Relaxed structures: R-3m Bi2Te3(0001) on Fm-3m BaO(100)

7 cells of Bi2Te3(0001) on 8 of BaO(100), with [10-10] along [011]; the film is strained by +2.5% and +1.5% in the plane and −2.5% along its normal. The learned potential PET-MAD placed the film on the substrate, for up to three pairs of terminations. DFT then relaxed up to 6 Å on each side of the interface, with the rest of the substrate held and the rest of the film rigid, and the same atoms of each slab alone.

The interface (56 Ba, 42 Bi, 56 O and 63 Te atoms), relaxed in r2SCAN+rVV10:
217
Lattice="-7.8013 0 0 -3.9007 -15.6027 0 0 0 61.44" pbc="T T F"
Ba -7.802 -11.703 6.811
Ba -3.901 -11.703 6.811
Ba -7.802 -7.802 6.811
Ba -3.901 -7.802 6.811
Ba -7.802 -3.902 6.811
Ba -3.901 -3.902 6.811
Ba -3.901 -0.001 6.811
Ba -0.001 -0.001 6.811
O -9.757 -13.661 6.949
O -5.856 -13.661 6.949
O -9.757 -9.76 6.949
O -5.856 -9.76 6.949
O -5.856 -5.859 6.949
O -1.955 -5.859 6.949
O -5.856 -1.959 6.949
O -1.955 -1.959 6.949
O -7.809 -15.598 9.483
O -3.908 -15.598 9.483
Ba -9.749 -13.649 9.541
Ba -5.848 -13.649 9.541
O -7.809 -11.698 9.483
O -3.908 -11.698 9.483
Ba -9.749 -9.748 9.541
Ba -5.848 -9.748 9.541
O -7.809 -7.797 9.483
O -3.908 -7.797 9.483
Ba -5.848 -5.847 9.541
Ba -1.947 -5.847 9.541
O -7.809 -3.897 9.483
O -3.908 -3.897 9.483
Ba -5.848 -1.947 9.541
Ba -1.947 -1.947 9.541
O -9.752 -13.652 12.321
O -5.851 -13.652 12.321
Ba -7.801 -11.702 12.321
Ba -3.901 -11.702 12.321
O -9.752 -9.752 12.321
O -5.851 -9.752 12.321
Ba -7.801 -7.801 12.321
Ba -3.901 -7.801 12.321
O -5.851 -5.851 12.321
O -1.95 -5.851 12.321
Ba -7.801 -3.901 12.321
Ba -3.901 -3.901 12.321
O -5.851 -1.95 12.321
O -1.95 -1.95 12.321
Ba -3.901 0 12.321
Ba 0 0 12.321
Ba -9.752 -13.652 15.08
Ba -5.851 -13.652 15.08
O -7.801 -11.702 15.08
O -3.901 -11.702 15.08
Ba -9.752 -9.752 15.08
Ba -5.851 -9.752 15.08
O -7.801 -7.801 15.08
O -3.901 -7.801 15.08
Ba -5.851 -5.851 15.08
Ba -1.95 -5.851 15.08
O -7.801 -3.901 15.08
O -3.901 -3.901 15.08
Ba -5.851 -1.95 15.08
Ba -1.95 -1.95 15.08
O -3.901 0 15.08
O 0 0 15.08
O -9.752 -13.652 17.838
O -5.851 -13.652 17.838
Ba -7.801 -11.702 17.838
Ba -3.901 -11.702 17.838
O -9.752 -9.752 17.838
O -5.851 -9.752 17.838
Ba -7.801 -7.801 17.838
Ba -3.901 -7.801 17.838
O -5.851 -5.851 17.838
O -1.95 -5.851 17.838
Ba -7.801 -3.901 17.838
Ba -3.901 -3.901 17.838
O -5.851 -1.95 17.838
O -1.95 -1.95 17.838
Ba -3.901 0 17.838
Ba 0 0 17.838
Ba -9.749 -13.651 20.625
Ba -5.85 -13.651 20.62
Ba -9.748 -9.75 20.625
Ba -5.849 -9.75 20.621
Ba -5.848 -5.849 20.622
Ba -1.947 -5.85 20.623
Ba -5.848 -1.949 20.623
Ba -1.948 -1.949 20.622
O -11.699 -15.601 20.69
O -7.801 -15.601 20.69
O -7.801 -11.7 20.689
O -3.896 -11.7 20.69
O -7.799 -7.8 20.69
O -3.897 -7.8 20.69
O -7.798 -3.899 20.69
O -3.898 -3.899 20.69
O -5.857 -13.656 23.179
O -9.755 -13.639 23.199
O -9.755 -9.761 23.198
O -5.856 -9.742 23.182
O -1.953 -5.87 23.19
O -5.853 -5.831 23.188
O -1.952 -1.964 23.188
O -5.854 -1.926 23.191
Ba -7.788 -11.7 23.39
Ba -3.909 -11.7 23.386
Ba -7.79 -7.796 23.389
Ba -3.903 -7.798 23.387
Ba -7.797 -3.898 23.387
Ba -3.896 -3.9 23.388
Ba -3.891 -0.002 23.39
Ba -0.006 0 23.387
Te -9.722 -13.895 26.536
Te -9.722 -9.451 26.54
Te -1.92 -5.002 26.6
Te -5.821 -2.741 26.593
Te -5.809 -11.671 26.675
Te -5.816 -7.202 26.651
Te -1.914 -0.538 26.656
Bi -4.513 -13.922 28.314
Bi -8.457 -11.678 28.317
Bi -4.515 -9.422 28.312
Bi -8.456 -7.263 28.318
Bi -4.541 -4.938 28.316
Bi -8.44 -2.808 28.314
Bi -4.555 -0.487 28.317
Te -7.11 -13.898 30.282
Te -3.189 -11.672 30.31
Te -7.11 -9.45 30.283
Te -3.193 -7.212 30.308
Te -7.101 -4.992 30.298
Te -3.202 -2.751 30.297
Te -7.094 -0.531 30.308
Bi -9.7 -13.901 32.315
Bi -5.799 -11.672 32.315
Bi -9.7 -9.443 32.315
Bi -5.799 -7.214 32.315
Bi -1.898 -4.985 32.315
Bi -5.799 -2.756 32.315
Bi -1.898 -0.527 32.315
Te -4.491 -13.904 33.989
Te -8.392 -11.675 33.989
Te -4.491 -9.446 33.989
Te -8.392 -7.217 33.989
Te -4.491 -4.988 33.989
Te -8.392 -2.759 33.989
Te -4.491 -0.53 33.989
Te -7.116 -13.901 36.923
Te -3.215 -11.672 36.923
Te -7.116 -9.443 36.923
Te -3.215 -7.214 36.923
Te -7.116 -4.985 36.923
Te -3.215 -2.756 36.923
Te -7.116 -0.527 36.923
Bi -9.709 -13.899 38.595
Bi -5.809 -11.67 38.595
Bi -9.709 -9.441 38.595
Bi -5.809 -7.212 38.595
Bi -1.908 -4.983 38.595
Bi -5.809 -2.754 38.595
Bi -1.908 -0.525 38.595
Te -4.502 -13.903 40.588
Te -8.403 -11.674 40.588
Te -4.502 -9.445 40.588
Te -8.403 -7.216 40.588
Te -4.502 -4.987 40.588
Te -8.403 -2.758 40.588
Te -4.502 -0.529 40.588
Bi -7.099 -13.901 42.582
Bi -3.199 -11.672 42.582
Bi -7.099 -9.443 42.582
Bi -3.199 -7.214 42.582
Bi -7.099 -4.985 42.582
Bi -3.199 -2.756 42.582
Bi -7.099 -0.527 42.582
Te -9.692 -13.904 44.256
Te -5.792 -11.675 44.256
Te -9.692 -9.446 44.256
Te -5.792 -7.217 44.256
Te -1.891 -4.988 44.256
Te -5.792 -2.759 44.256
Te -1.891 -0.53 44.256
Te -4.515 -13.901 47.19
Te -8.416 -11.672 47.19
Te -4.515 -9.443 47.19
Te -8.416 -7.214 47.19
Te -4.515 -4.985 47.19
Te -8.416 -2.756 47.19
Te -4.515 -0.527 47.19
Bi -7.109 -13.899 48.863
Bi -3.208 -11.67 48.863
Bi -7.109 -9.441 48.863
Bi -3.208 -7.212 48.863
Bi -7.109 -4.983 48.863
Bi -3.208 -2.754 48.863
Bi -7.109 -0.525 48.863
Te -9.692 -13.899 50.858
Te -5.791 -11.67 50.858
Te -9.692 -9.441 50.858
Te -5.791 -7.212 50.858
Te -1.89 -4.983 50.858
Te -5.791 -2.754 50.858
Te -1.89 -0.525 50.858
Bi -4.481 -13.898 52.889
Bi -8.382 -11.669 52.889
Bi -4.481 -9.44 52.889
Bi -8.382 -7.211 52.889
Bi -4.481 -4.982 52.889
Bi -8.381 -2.753 52.889
Bi -4.481 -0.524 52.889
Te -7.072 -13.9 54.552
Te -3.172 -11.671 54.552
Te -7.072 -9.443 54.552
Te -3.172 -7.214 54.552
Te -7.072 -4.985 54.552
Te -3.172 -2.756 54.552
Te -7.072 -0.527 54.552

The strained slab of R-3m Bi2Te3(0001) alone (42 Bi and 63 Te atoms), relaxed in r2SCAN+rVV10:
105
Lattice="-7.8013 0 0 -3.9007 -15.6027 0 0 0 40.96" pbc="T T F"
Te -9.718 -13.904 6.529
Te -5.818 -11.675 6.529
Te -9.719 -9.446 6.529
Te -5.818 -7.217 6.529
Te -1.917 -4.988 6.53
Te -5.818 -2.759 6.529
Te -1.917 -0.53 6.53
Bi -4.515 -13.903 8.19
Bi -8.415 -11.674 8.19
Bi -4.515 -9.445 8.19
Bi -8.416 -7.216 8.191
Bi -4.515 -4.987 8.191
Bi -8.415 -2.758 8.19
Bi -4.515 -0.529 8.191
Te -7.104 -13.904 10.197
Te -3.204 -11.675 10.197
Te -7.105 -9.447 10.197
Te -3.204 -7.218 10.197
Te -7.105 -4.989 10.197
Te -3.204 -2.76 10.197
Te -7.105 -0.53 10.197
Bi -9.697 -13.902 12.204
Bi -5.796 -11.673 12.204
Bi -9.697 -9.444 12.204
Bi -5.796 -7.215 12.204
Bi -1.896 -4.986 12.204
Bi -5.796 -2.757 12.204
Bi -1.896 -0.528 12.204
Te -4.489 -13.905 13.878
Te -8.389 -11.676 13.878
Te -4.489 -9.447 13.878
Te -8.389 -7.218 13.878
Te -4.489 -4.989 13.878
Te -8.389 -2.76 13.878
Te -4.489 -0.532 13.878
Te -7.113 -13.902 16.812
Te -3.212 -11.673 16.812
Te -7.113 -9.444 16.812
Te -3.212 -7.215 16.812
Te -7.113 -4.986 16.812
Te -3.212 -2.757 16.812
Te -7.113 -0.528 16.812
Bi -9.707 -13.9 18.485
Bi -5.806 -11.671 18.485
Bi -9.706 -9.442 18.485
Bi -5.806 -7.213 18.485
Bi -1.905 -4.984 18.485
Bi -5.806 -2.755 18.485
Bi -1.905 -0.526 18.485
Te -4.499 -13.904 20.478
Te -8.4 -11.675 20.478
Te -4.499 -9.446 20.478
Te -8.4 -7.217 20.478
Te -4.499 -4.988 20.478
Te -8.4 -2.759 20.478
Te -4.499 -0.53 20.478
Bi -7.096 -13.902 22.471
Bi -3.196 -11.673 22.471
Bi -7.096 -9.444 22.471
Bi -3.196 -7.215 22.471
Bi -7.096 -4.986 22.471
Bi -3.196 -2.757 22.471
Bi -7.096 -0.528 22.471
Te -9.69 -13.905 24.145
Te -5.789 -11.676 24.145
Te -9.69 -9.447 24.145
Te -5.789 -7.218 24.145
Te -1.888 -4.989 24.145
Te -5.789 -2.76 24.145
Te -1.888 -0.532 24.145
Te -4.512 -13.902 27.08
Te -8.413 -11.673 27.08
Te -4.512 -9.444 27.08
Te -8.413 -7.215 27.08
Te -4.512 -4.986 27.08
Te -8.413 -2.757 27.08
Te -4.512 -0.528 27.08
Bi -7.106 -13.9 28.752
Bi -3.205 -11.671 28.752
Bi -7.106 -9.442 28.752
Bi -3.205 -7.213 28.752
Bi -7.106 -4.984 28.752
Bi -3.205 -2.755 28.752
Bi -7.106 -0.526 28.752
Te -9.689 -13.9 30.747
Te -5.788 -11.671 30.747
Te -9.689 -9.442 30.747
Te -5.788 -7.213 30.747
Te -1.887 -4.984 30.747
Te -5.788 -2.756 30.747
Te -1.887 -0.526 30.747
Bi -4.478 -13.899 32.778
Bi -8.379 -11.67 32.778
Bi -4.478 -9.441 32.778
Bi -8.379 -7.212 32.778
Bi -4.478 -4.983 32.778
Bi -8.379 -2.754 32.778
Bi -4.478 -0.525 32.778
Te -7.07 -13.902 34.442
Te -3.169 -11.673 34.442
Te -7.07 -9.444 34.442
Te -3.169 -7.215 34.442
Te -7.07 -4.986 34.442
Te -3.169 -2.757 34.442
Te -7.07 -0.528 34.442
